Relaxed structures from a DFT study of an adlayer of CH3C on Al/Co-terminated CoAl(110)

They can include metastable forms and reference structures, such as a clean host or a free molecule. Learned potentials proposed many of the starting structures, and made any amorphous part.

A slab (Al32C14Co32H21), relaxed in rev-vdW-DF2 with the first 32 atoms held:
99
Lattice="9.8332 0 0 -3.2777 9.2708 0 0 0 22.5" pbc="T T F"
Al 0 0 6
Co 2.458 0 6
Al 4.917 0 6
Co 7.375 0 6
Co -0.819 2.318 6
Al 1.639 2.318 6
Co 4.097 2.318 6
Al 6.555 2.318 6
Al -1.639 4.635 6
Co 0.819 4.635 6
Al 3.278 4.635 6
Co 5.736 4.635 6
Co -2.458 6.953 6
Al 0 6.953 6
Co 2.458 6.953 6
Al 4.917 6.953 6
Co 0.819 1.159 8.007
Al 3.278 1.159 8.007
Co 5.736 1.159 8.007
Al 8.194 1.159 8.007
Al 0 3.477 8.007
Co 2.458 3.477 8.007
Al 4.917 3.477 8.007
Co 7.375 3.477 8.007
Co -0.819 5.794 8.007
Al 1.639 5.794 8.007
Co 4.097 5.794 8.007
Al 6.555 5.794 8.007
Al -1.639 8.112 8.007
Co 0.819 8.112 8.007
Al 3.278 8.112 8.007
Co 5.736 8.112 8.007
Al 0.015 0.005 9.993
Co -0.815 2.343 10.015
Al 1.659 2.304 9.952
Co 4.128 2.282 10.029
Al 6.573 2.335 9.988
Co 0.797 4.623 10.016
Al 3.277 4.618 9.991
Al 8.181 4.645 9.991
Al -0.01 6.931 9.988
Al 4.894 6.969 10.012
Co -0.776 9.254 10.03
Al 1.661 9.255 10.006
Co 7.376 0.002 10.078
Co 5.738 4.667 10.067
Co 7.346 6.941 10.067
Co 2.457 6.952 10.079
Co 0.888 1.132 11.981
Al 8.313 1.227 12.046
Co 2.507 3.421 11.981
Al 4.939 3.454 12.037
Al 1.613 5.66 12.048
Al -1.608 8.096 12.037
Al 3.348 1.11 12.077
Al 0.094 3.409 12.088
Al 6.371 5.924 12.13
Al 3.259 8.128 12.115
Co 5.933 1.326 12.162
Co 7.436 3.549 12.172
Co 3.938 5.593 12.172
Co -0.868 5.712 12.172
Co 0.73 7.87 12.163
Co 5.875 8.329 12.179
C 4.895 0.016 13.138
C 4.787 7.044 13.156
C 0.246 0.107 13.342
C 3.248 4.382 13.34
C 6.88 2.248 13.389
C 7.734 4.96 13.374
C 0.17 6.672 13.39
C 4.693 0.162 14.643
C 4.621 7.145 14.668
C 0.499 0.185 14.817
C 3.251 4.123 14.816
C 7.522 5.106 14.847
C 7.137 2.075 14.854
C 0.408 6.489 14.856
H 1.381 0.804 15.047
H 4.723 1.215 14.959
H 3.607 6.852 14.987
H 4.797 8.165 15.042
H 0.445 9.03 14.967
H 7.13 1.012 15.138
H 2.786 3.155 15.064
H 0.352 5.428 15.15
H 8.103 2.51 15.154
H 4.281 4.134 15.217
H 6.546 4.7 15.158
H 7.547 6.164 15.156
H 5.313 6.484 15.217
H 1.391 6.881 15.158
H 2.189 8.905 15.232
H 9.47 0.638 15.336
H -2.635 8.454 15.262
H -1.546 4.584 15.45
H 2.702 4.911 15.358
H 6.358 2.566 15.463
H -0.343 7.03 15.458

A slab (Al32C14Co32H21), relaxed in rev-vdW-DF2 with the first 32 atoms held:
99
Lattice="9.8332 0 0 -3.2777 9.2708 0 0 0 22.5" pbc="T T F"
Al 0 0 6
Co 2.458 0 6
Al 4.917 0 6
Co 7.375 0 6
Co -0.819 2.318 6
Al 1.639 2.318 6
Co 4.097 2.318 6
Al 6.555 2.318 6
Al -1.639 4.635 6
Co 0.819 4.635 6
Al 3.278 4.635 6
Co 5.736 4.635 6
Co -2.458 6.953 6
Al 0 6.953 6
Co 2.458 6.953 6
Al 4.917 6.953 6
Co 0.819 1.159 8.007
Al 3.278 1.159 8.007
Co 5.736 1.159 8.007
Al 8.194 1.159 8.007
Al 0 3.477 8.007
Co 2.458 3.477 8.007
Al 4.917 3.477 8.007
Co 7.375 3.477 8.007
Co -0.819 5.794 8.007
Al 1.639 5.794 8.007
Co 4.097 5.794 8.007
Al 6.555 5.794 8.007
Al -1.639 8.112 8.007
Co 0.819 8.112 8.007
Al 3.278 8.112 8.007
Co 5.736 8.112 8.007
Al 4.916 0.003 9.997
Co -0.786 2.3 10.043
Al 1.663 2.325 9.998
Al 6.581 2.306 9.998
Co 0.832 4.626 10.011
Al 3.279 4.637 9.984
Co 5.722 4.639 10.018
Al 8.189 4.637 9.955
Al 4.893 6.942 10.002
Al -0.023 6.959 9.989
Co 7.34 6.967 10.031
Al -3.277 9.269 9.996
Co 2.456 0.005 10.071
Co 4.114 2.319 10.055
Co 2.447 6.966 10.058
Co 4.1 9.262 10.093
Co 7.406 3.439 11.972
Al 5.003 3.479 12.043
Al -0.059 3.581 12.045
Co -0.85 5.839 11.969
Al 1.572 5.783 12.039
Al 3.425 1.113 12.062
Al 8.39 1.079 12.113
Al 6.592 5.72 12.071
Al -1.804 8.161 12.075
Al 3.07 8.184 12.105
Co 5.972 1.337 12.202
Co 1.032 1.421 12.177
Co 2.514 3.545 12.18
Co 3.985 5.76 12.188
Co 0.59 7.932 12.171
Co 5.499 7.87 12.173
C -3.226 9.229 13.133
C 4.873 0.032 13.162
C 6.899 2.393 13.358
C 1.455 2.632 13.415
C 3.652 4.387 13.394
C -0.204 6.808 13.353
C 4.48 7.082 13.413
C -3.059 9.106 14.648
C 4.713 0.088 14.677
C 7.131 2.524 14.831
C -0.312 6.604 14.831
C 1.16 2.846 14.865
C 3.919 4.2 14.854
C 4.236 7.263 14.875
H 1.186 0.242 14.985
H 3.661 0.284 14.959
H 6.739 8.055 14.975
H 5.324 0.869 15.15
H 0.179 2.433 15.142
H 3.918 3.133 15.131
H 7.862 3.316 15.063
H 1.172 3.913 15.137
H 4.896 4.622 15.138
H -0.998 5.778 15.08
H 9.273 0.365 15.227
H 3.28 6.819 15.197
H 4.226 8.328 15.153
H 1.698 8.404 15.161
H 7.489 1.576 15.273
H 0.68 6.361 15.255
H -0.658 7.516 15.345
H 6.193 2.775 15.353
H 1.907 2.338 15.5
H 3.165 4.696 15.49
H 5.033 6.786 15.473

A slab (Al32C16Co32H24), relaxed in rev-vdW-DF2 with the first 32 atoms held:
104
Lattice="9.8332 0 0 -3.2777 9.2708 0 0 0 22.5" pbc="T T F"
Al 0 0 6
Co 2.458 0 6
Al 4.917 0 6
Co 7.375 0 6
Co -0.819 2.318 6
Al 1.639 2.318 6
Co 4.097 2.318 6
Al 6.555 2.318 6
Al -1.639 4.635 6
Co 0.819 4.635 6
Al 3.278 4.635 6
Co 5.736 4.635 6
Co -2.458 6.953 6
Al 0 6.953 6
Co 2.458 6.953 6
Al 4.917 6.953 6
Co 0.819 1.159 8.007
Al 3.278 1.159 8.007
Co 5.736 1.159 8.007
Al 8.194 1.159 8.007
Al 0 3.477 8.007
Co 2.458 3.477 8.007
Al 4.917 3.477 8.007
Co 7.375 3.477 8.007
Co -0.819 5.794 8.007
Al 1.639 5.794 8.007
Co 4.097 5.794 8.007
Al 6.555 5.794 8.007
Al -1.639 8.112 8.007
Co 0.819 8.112 8.007
Al 3.278 8.112 8.007
Co 5.736 8.112 8.007
Al 4.918 0.004 9.99
Al 1.666 2.322 9.985
Co 4.118 2.321 10.049
Al 6.588 2.32 9.991
Co 0.82 4.636 10.023
Al 3.283 4.637 9.98
Co 5.736 4.636 10.035
Al 8.189 4.633 9.98
Al -0.028 6.949 9.985
Co 7.354 6.95 10.049
Al 4.884 6.951 9.991
Al 6.554 9.267 9.99
Co 2.458 0 10.059
Co 7.375 0 10.097
Co -0.803 2.304 10.064
Co 2.442 6.967 10.064
Al 3.437 1.101 12.047
Al 0.036 3.515 12.018
Al 4.991 3.476 12.031
Al 1.603 5.756 12.019
Al 6.482 5.795 12.031
Al -1.798 8.17 12.048
Al 8.425 1.068 12.125
Co 1.057 1.382 12.149
Co 0.582 7.889 12.149
Al 3.046 8.203 12.125
Co 5.997 1.366 12.156
Co 2.528 3.523 12.174
Co 7.485 3.506 12.188
Co -0.889 5.748 12.174
Co 3.987 5.765 12.188
Co 5.475 7.904 12.157
C 4.85 0.061 13.136
C -3.212 9.21 13.136
C 7.009 2.163 13.407
C 1.52 2.557 13.409
C 3.652 4.396 13.394
C 7.82 4.875 13.394
C 0.118 6.715 13.409
C 4.462 7.109 13.407
C 4.623 0.233 14.639
C -2.987 9.041 14.639
H 1.295 0.108 14.941
H 4.703 1.289 14.935
C 7.179 2.011 14.883
C 1.258 2.701 14.873
C 3.86 4.238 14.866
C 7.611 5.033 14.866
C 0.378 6.573 14.873
C 4.291 7.261 14.883
H 6.767 7.984 14.937
H 0.341 9.166 14.939
H 0.272 2.298 15.14
H 1.362 6.979 15.142
H 7.129 0.956 15.188
H 8.13 2.428 15.244
H 3.862 3.18 15.169
H 1.306 3.747 15.206
H 6.661 4.588 15.19
H 4.812 4.68 15.189
H 0.334 5.526 15.207
H 7.606 6.091 15.168
H 3.338 6.844 15.243
H 4.341 8.315 15.188
H 9.403 0.319 15.271
H 2.066 8.955 15.271
H 6.376 2.529 15.435
H 5.093 6.741 15.436
H 1.997 2.138 15.47
H -1.434 4.536 15.459
H 3.074 4.738 15.458
H -0.364 7.133 15.47

A slab (Al32C16Co32H24), relaxed in rev-vdW-DF2 with the first 32 atoms held:
104
Lattice="9.8332 0 0 -3.2777 9.2708 0 0 0 22.5" pbc="T T F"
Al 0 0 6
Co 2.458 0 6
Al 4.917 0 6
Co 7.375 0 6
Co -0.819 2.318 6
Al 1.639 2.318 6
Co 4.097 2.318 6
Al 6.555 2.318 6
Al -1.639 4.635 6
Co 0.819 4.635 6
Al 3.278 4.635 6
Co 5.736 4.635 6
Co -2.458 6.953 6
Al 0 6.953 6
Co 2.458 6.953 6
Al 4.917 6.953 6
Co 0.819 1.159 8.007
Al 3.278 1.159 8.007
Co 5.736 1.159 8.007
Al 8.194 1.159 8.007
Al 0 3.477 8.007
Co 2.458 3.477 8.007
Al 4.917 3.477 8.007
Co 7.375 3.477 8.007
Co -0.819 5.794 8.007
Al 1.639 5.794 8.007
Co 4.097 5.794 8.007
Al 6.555 5.794 8.007
Al -1.639 8.112 8.007
Co 0.819 8.112 8.007
Al 3.278 8.112 8.007
Co 5.736 8.112 8.007
Al 9.829 0.002 9.98
Al 1.642 2.316 9.98
Al 6.552 2.32 9.979
Al -1.635 4.633 9.98
Al 3.275 4.638 9.98
Al -0.004 6.956 9.98
Al 4.919 6.951 9.98
Al 1.641 9.269 9.98
Co 2.458 0 10.062
Co 7.374 0 10.062
Co -0.819 2.317 10.063
Co 4.097 2.318 10.061
Co 0.819 4.636 10.062
Co 5.736 4.635 10.061
Co -2.458 6.953 10.061
Co 2.458 6.953 10.061
Al 3.303 1.142 12.059
Al 8.162 1.179 12.062
Al 0.034 3.453 12.062
Al 4.89 3.496 12.059
Al 1.607 5.819 12.061
Al 6.584 5.773 12.059
Al -1.668 8.131 12.06
Al 3.307 8.091 12.059
Co 0.816 1.155 12.155
Co 5.732 1.155 12.156
Co 2.462 3.484 12.155
Co 7.379 3.479 12.156
Co -0.822 5.79 12.155
Co 4.096 5.794 12.157
Co 0.821 8.118 12.156
Co 5.735 8.11 12.156
C 9.619 0.149 13.321
C 1.847 2.172 13.315
C 6.347 2.466 13.317
C -1.421 4.482 13.322
C 3.063 4.79 13.323
C 5.13 6.801 13.321
C -0.211 7.102 13.316
C 1.852 9.12 13.323
C 9.388 0.312 14.799
C 2.08 2.007 14.794
C 6.114 2.63 14.796
C -1.189 4.318 14.8
C 2.832 4.954 14.801
C 5.364 6.635 14.798
C -0.442 7.266 14.795
C 2.086 8.954 14.8
H 6.344 0.078 15.104
H 2.034 0.952 15.098
H -0.399 1.367 15.104
H 5.134 2.236 15.1
H 3.059 2.403 15.098
H 8.598 3.262 15.104
H 6.163 3.685 15.1
H 1.853 4.558 15.106
H -0.21 4.714 15.105
H 5.318 5.58 15.102
H 2.879 6.009 15.106
H -1.421 6.868 15.101
H 6.344 7.031 15.102
H 2.039 7.899 15.104
H -0.397 8.321 15.1
H 5.131 9.187 15.104
H 4.611 0.217 15.407
H 6.868 2.095 15.401
H 1.326 2.54 15.401
H 3.586 4.42 15.406
H 7.89 4.85 15.406
H 0.313 6.734 15.4
H 4.611 7.168 15.405
H -2.968 9.05 15.404

A slab (Al32C16Co32H24), relaxed in rev-vdW-DF2 with the first 32 atoms held:
104
Lattice="9.8332 0 0 -3.2777 9.2708 0 0 0 22.5" pbc="T T F"
Al 0 0 6
Co 2.458 0 6
Al 4.917 0 6
Co 7.375 0 6
Co -0.819 2.318 6
Al 1.639 2.318 6
Co 4.097 2.318 6
Al 6.555 2.318 6
Al -1.639 4.635 6
Co 0.819 4.635 6
Al 3.278 4.635 6
Co 5.736 4.635 6
Co -2.458 6.953 6
Al 0 6.953 6
Co 2.458 6.953 6
Al 4.917 6.953 6
Co 0.819 1.159 8.007
Al 3.278 1.159 8.007
Co 5.736 1.159 8.007
Al 8.194 1.159 8.007
Al 0 3.477 8.007
Co 2.458 3.477 8.007
Al 4.917 3.477 8.007
Co 7.375 3.477 8.007
Co -0.819 5.794 8.007
Al 1.639 5.794 8.007
Co 4.097 5.794 8.007
Al 6.555 5.794 8.007
Al -1.639 8.112 8.007
Co 0.819 8.112 8.007
Al 3.278 8.112 8.007
Co 5.736 8.112 8.007
Al 4.885 0.023 9.997
Al 1.664 2.3 10.004
Al 6.568 2.349 9.993
Al -1.622 4.623 9.995
Al 3.274 4.66 9.977
Co 5.742 4.662 10.022
Al -0.026 6.931 9.993
Co 7.351 6.939 10.021
Al 4.89 6.972 9.979
Al 6.531 9.266 9.977
Co 7.341 0.009 10.051
Co -0.78 2.33 10.064
Co 4.096 2.327 10.071
Co 0.821 4.595 10.064
Co 2.438 6.982 10.051
Co -0.829 9.269 10.071
Al 8.146 1.211 12.015
Al 4.923 3.615 12.027
Al 1.574 5.823 12.015
Al 6.527 5.815 12.027
Al -1.767 8.06 12.027
Co 0.677 0.952 12.143
Al 3.32 1.129 12.113
Al 0.184 3.346 12.148
Co 2.606 3.68 12.143
Al 3.098 8.239 12.065
Co 5.835 1.448 12.165
Co 7.39 3.579 12.188
Co -0.911 5.745 12.188
Co 4.05 5.94 12.174
Co 0.58 7.922 12.164
Co 5.583 8.108 12.174
C 4.892 0.017 13.134
C 1.814 2.194 13.135
C 9.511 0.117 13.379
C 6.357 2.637 13.413
C -1.104 4.257 13.387
C 3.06 4.9 13.379
C 5.137 6.797 13.394
C -0.367 7.034 13.413
C 1.989 2.07 14.643
C 1.827 9.138 14.64
C 9.27 0.314 14.843
C 2.795 5.061 14.844
C 6.104 2.781 14.879
C -1.04 4.213 14.88
C 5.385 6.622 14.858
C -0.587 7.225 14.879
H 6.086 0.253 14.952
H 1.941 1.02 14.971
H 2.963 2.464 14.971
H 1.79 8.084 14.952
H -0.474 1.373 15.118
H 5.087 2.451 15.141
H 1.826 4.624 15.119
H -0.615 8.293 15.14
H 4.351 0.4 15.249
H 1.223 2.611 15.225
H 6.234 3.815 15.226
H 5.342 5.566 15.157
H 2.8 6.118 15.154
H -1.518 6.757 15.227
H 6.366 7.016 15.156
H 4.998 9.228 15.154
H -1.112 3.182 15.259
H -0.092 4.624 15.258
H 7.989 4.781 15.381
H 6.797 2.159 15.471
H 3.551 4.539 15.454
H 0.231 6.779 15.471
H 4.634 7.153 15.468
H -3.096 9.046 15.454

A slab (Al32C16Co32H24), relaxed in rev-vdW-DF2 with the first 32 atoms held:
104
Lattice="9.8332 0 0 -3.2777 9.2708 0 0 0 22.5" pbc="T T F"
Al 0 0 6
Co 2.458 0 6
Al 4.917 0 6
Co 7.375 0 6
Co -0.819 2.318 6
Al 1.639 2.318 6
Co 4.097 2.318 6
Al 6.555 2.318 6
Al -1.639 4.635 6
Co 0.819 4.635 6
Al 3.278 4.635 6
Co 5.736 4.635 6
Co -2.458 6.953 6
Al 0 6.953 6
Co 2.458 6.953 6
Al 4.917 6.953 6
Co 0.819 1.159 8.007
Al 3.278 1.159 8.007
Co 5.736 1.159 8.007
Al 8.194 1.159 8.007
Al 0 3.477 8.007
Co 2.458 3.477 8.007
Al 4.917 3.477 8.007
Co 7.375 3.477 8.007
Co -0.819 5.794 8.007
Al 1.639 5.794 8.007
Co 4.097 5.794 8.007
Al 6.555 5.794 8.007
Al -1.639 8.112 8.007
Co 0.819 8.112 8.007
Al 3.278 8.112 8.007
Co 5.736 8.112 8.007
Al -0.011 0.035 9.989
Al 1.637 2.319 9.979
Co 4.112 2.306 10.043
Al 6.561 2.315 9.988
Co 0.808 4.631 10.035
Al 3.278 4.609 9.985
Al -1.65 4.67 9.989
Co 2.473 6.941 10.044
Al -0.002 6.955 9.979
Al 4.922 6.95 9.988
Al 1.639 9.244 9.984
Co -0.831 9.267 10.035
Co -0.829 2.345 10.07
Co 5.733 4.63 10.075
Co -2.467 6.98 10.07
Co 4.095 9.266 10.075
Al 3.285 1.107 12.023
Al 1.646 5.742 12.023
Co 5.621 0.83 12.147
Al 8.071 1.297 12.082
Al 5.062 3.291 12.073
Al -0.011 3.564 12.061
Co 7.493 3.77 12.149
Co 3.982 5.465 12.147
Al 6.432 5.933 12.082
Al 3.423 7.926 12.073
Al -1.649 8.199 12.061
Co 0.849 1.271 12.178
Co 2.48 3.372 12.153
Co -0.791 5.907 12.177
Co 0.841 8.007 12.152
Co 5.855 8.406 12.15
C 6.54 2.306 13.126
C 4.901 6.942 13.126
C 0.154 0.063 13.421
C 1.309 2.624 13.392
C 3.591 4.232 13.389
C -1.486 4.698 13.42
C -0.327 7.257 13.392
C 1.952 8.867 13.389
C 6.5 2.28 14.645
C 4.862 6.915 14.645
C 3.849 4.037 14.846
C 2.21 8.673 14.846
C 0.224 0.026 14.91
C 1.157 2.835 14.861
C -1.416 4.661 14.909
C -0.481 7.469 14.86
H 5.603 1.773 15.018
H 3.966 6.409 15.019
H 7.366 1.755 15.094
H 3.802 2.977 15.135
H 6.482 3.283 15.081
H 1.247 3.901 15.117
H 4.838 4.417 15.13
H 5.729 6.392 15.095
H 2.164 7.612 15.134
H 4.844 7.919 15.081
H -0.391 8.535 15.115
H 3.2 9.052 15.13
H 0.184 2.494 15.232
H -1.455 7.128 15.23
H 1.141 0.479 15.303
H 8.364 3.639 15.296
H -0.5 5.113 15.303
H 6.727 8.275 15.297
H 9.206 0.573 15.354
H 7.566 5.208 15.353
H 1.925 2.305 15.451
H 3.116 4.576 15.471
H 0.286 6.939 15.451
H 1.478 9.211 15.471

A slab (Al32C18Co32H27), relaxed in rev-vdW-DF2 with the first 32 atoms held:
109
Lattice="9.8332 0 0 -3.2777 9.2708 0 0 0 22.5" pbc="T T F"
Al 0 0 6
Co 2.458 0 6
Al 4.917 0 6
Co 7.375 0 6
Co -0.819 2.318 6
Al 1.639 2.318 6
Co 4.097 2.318 6
Al 6.555 2.318 6
Al -1.639 4.635 6
Co 0.819 4.635 6
Al 3.278 4.635 6
Co 5.736 4.635 6
Co -2.458 6.953 6
Al 0 6.953 6
Co 2.458 6.953 6
Al 4.917 6.953 6
Co 0.819 1.159 8.007
Al 3.278 1.159 8.007
Co 5.736 1.159 8.007
Al 8.194 1.159 8.007
Al 0 3.477 8.007
Co 2.458 3.477 8.007
Al 4.917 3.477 8.007
Co 7.375 3.477 8.007
Co -0.819 5.794 8.007
Al 1.639 5.794 8.007
Co 4.097 5.794 8.007
Al 6.555 5.794 8.007
Al -1.639 8.112 8.007
Co 0.819 8.112 8.007
Al 3.278 8.112 8.007
Co 5.736 8.112 8.007
Al 0.014 0.002 9.965
Al 4.917 0.009 10.015
Co 7.375 0.012 10.043
Co -0.816 2.318 10.018
Al 1.671 2.311 10.034
Al 6.528 2.323 10.029
Co 0.819 4.616 10.043
Al 3.28 4.622 10.003
Co 5.725 4.644 10.047
Al 8.186 4.63 9.968
Co -2.458 6.949 10.011
Al 0.012 6.926 9.978
Al 4.911 6.977 9.977
Co 4.097 2.312 10.079
Co 2.462 6.951 10.078
Co -0.799 9.265 10.059
Al 8.228 1.177 11.982
Al -0.016 3.443 12.006
Al 1.697 5.644 12.038
Al 6.536 5.869 12
Al -1.606 8.017 11.986
Al 3.237 8.244 12.048
Co 0.816 1.066 12.14
Co 7.399 3.547 12.147
Al 4.853 3.723 12.132
Al 3.352 0.882 12.206
Co -0.867 5.682 12.157
Co 4.226 6.073 12.163
Co 0.7 7.805 12.169
Co 5.797 8.204 12.152
Co 5.755 1.478 12.314
Co 2.46 3.16 12.326
C 3.153 4.823 13.175
C 1.799 9.062 13.174
C 7.073 2.172 13.388
C 4.112 2.308 13.368
C 1.133 2.44 13.391
C 7.8 4.859 13.367
C 0.18 6.595 13.407
C 4.749 7.291 13.4
C -2.863 9.026 13.356
C 3.057 5.023 14.666
C 1.848 8.886 14.668
C 7.385 1.987 14.833
C 7.411 4.984 14.807
C -2.438 8.851 14.782
C 0.87 2.528 14.853
C 4.242 2.469 14.855
H 2.633 6.011 14.856
C 0.151 6.403 14.886
C 4.775 7.447 14.884
H 2.194 7.874 14.889
H -1.411 9.226 14.93
H 7.712 0.952 15.026
H 6.419 4.542 14.985
H -0.019 1.962 15.138
H 7.376 6.03 15.137
H -2.465 7.799 15.089
H 5.841 0.27 15.174
H 8.183 2.65 15.175
H 4.918 3.285 15.152
H 0.71 3.568 15.177
H 2.396 4.317 15.173
H 4.024 5.001 15.185
H 0.011 5.349 15.151
H 5.045 8.464 15.187
H 0.868 8.988 15.165
H 3.288 2.685 15.342
H 5.51 6.761 15.334
H -0.682 6.968 15.329
H 4.61 1.572 15.351
H 1.042 6.747 15.415
H 3.826 7.217 15.374
H 0.203 0.115 15.505
H 1.69 2.123 15.468
H 6.526 2.173 15.493
H 8.108 4.484 15.499

A slab (Al32C18Co32H27), relaxed in rev-vdW-DF2 with the first 32 atoms held:
109
Lattice="9.8332 0 0 -3.2777 9.2708 0 0 0 22.5" pbc="T T F"
Al 0 0 6
Co 2.458 0 6
Al 4.917 0 6
Co 7.375 0 6
Co -0.819 2.318 6
Al 1.639 2.318 6
Co 4.097 2.318 6
Al 6.555 2.318 6
Al -1.639 4.635 6
Co 0.819 4.635 6
Al 3.278 4.635 6
Co 5.736 4.635 6
Co -2.458 6.953 6
Al 0 6.953 6
Co 2.458 6.953 6
Al 4.917 6.953 6
Co 0.819 1.159 8.007
Al 3.278 1.159 8.007
Co 5.736 1.159 8.007
Al 8.194 1.159 8.007
Al 0 3.477 8.007
Co 2.458 3.477 8.007
Al 4.917 3.477 8.007
Co 7.375 3.477 8.007
Co -0.819 5.794 8.007
Al 1.639 5.794 8.007
Co 4.097 5.794 8.007
Al 6.555 5.794 8.007
Al -1.639 8.112 8.007
Co 0.819 8.112 8.007
Al 3.278 8.112 8.007
Co 5.736 8.112 8.007
Al 9.822 0.029 9.98
Al 1.638 2.334 10.002
Co 4.114 2.307 10.038
Al 6.553 2.32 9.981
Al 3.266 4.604 9.999
Al -1.633 4.665 10
Al 0.001 6.937 10.005
Al 4.915 6.955 9.975
Co 7.359 6.965 10.038
Al 1.653 9.24 9.979
Co -0.818 9.268 10.01
Co 7.376 0.004 10.068
Co 9 2.335 10.051
Co 0.823 4.644 10.056
Co 5.732 4.636 10.078
Co 2.465 6.928 10.064
Al 3.317 1.096 11.961
Al -1.673 8.17 11.97
Co 0.83 1.225 12.141
Al 8.058 1.326 12.07
Al 5.03 3.292 12.085
Al -0.059 3.466 12.082
Co 7.431 3.759 12.123
Co 4.029 5.525 12.098
Al 6.423 5.99 12.072
Al 3.416 7.961 12.052
Co 5.637 0.853 12.158
Al 1.701 5.824 12.184
Co 0.796 8.045 12.151
Co 5.84 8.429 12.16
Co 2.409 3.4 12.306
Co -0.798 5.859 12.308
C 6.546 2.303 13.149
C 4.913 6.982 13.137
C 9.556 0.398 13.392
C 2.036 1.898 13.369
C 3.67 4.329 13.385
C 0.824 4.611 13.409
C 7.764 4.967 13.399
C -0.364 7.327 13.385
C 1.92 8.884 13.386
C 4.79 7.067 14.642
C 6.615 2.249 14.663
C 2.373 1.585 14.785
C 7.474 5.113 14.847
C -0.68 7.587 14.816
C 9.41 0.644 14.861
H 3.467 1.53 14.913
C 3.887 4.306 14.855
C 0.7 4.397 14.883
H -1.761 7.775 14.927
C 2.085 8.639 14.851
H 6.612 1.224 15.032
H 3.819 6.712 15.002
H 4.899 8.089 14.999
H 1.961 0.629 15.101
H -0.082 1.646 15.15
H 7.524 2.716 15.062
H 6.595 4.538 15.143
H 4.886 4.67 15.107
H 7.292 6.156 15.121
H 1.797 7.617 15.138
H 8.365 0.568 15.184
H 5.755 2.728 15.155
H -0.047 3.636 15.171
H 5.548 6.492 15.187
H -0.163 8.453 15.224
H 3.125 8.771 15.169
H 3.776 3.315 15.304
H 1.643 4.059 15.318
H 3.191 4.978 15.378
H 0.465 5.316 15.444
H 4.775 0.075 15.461
H 2.006 2.332 15.507
H -1.535 4.77 15.486
H -0.452 6.737 15.475
H -3.144 9.18 15.468
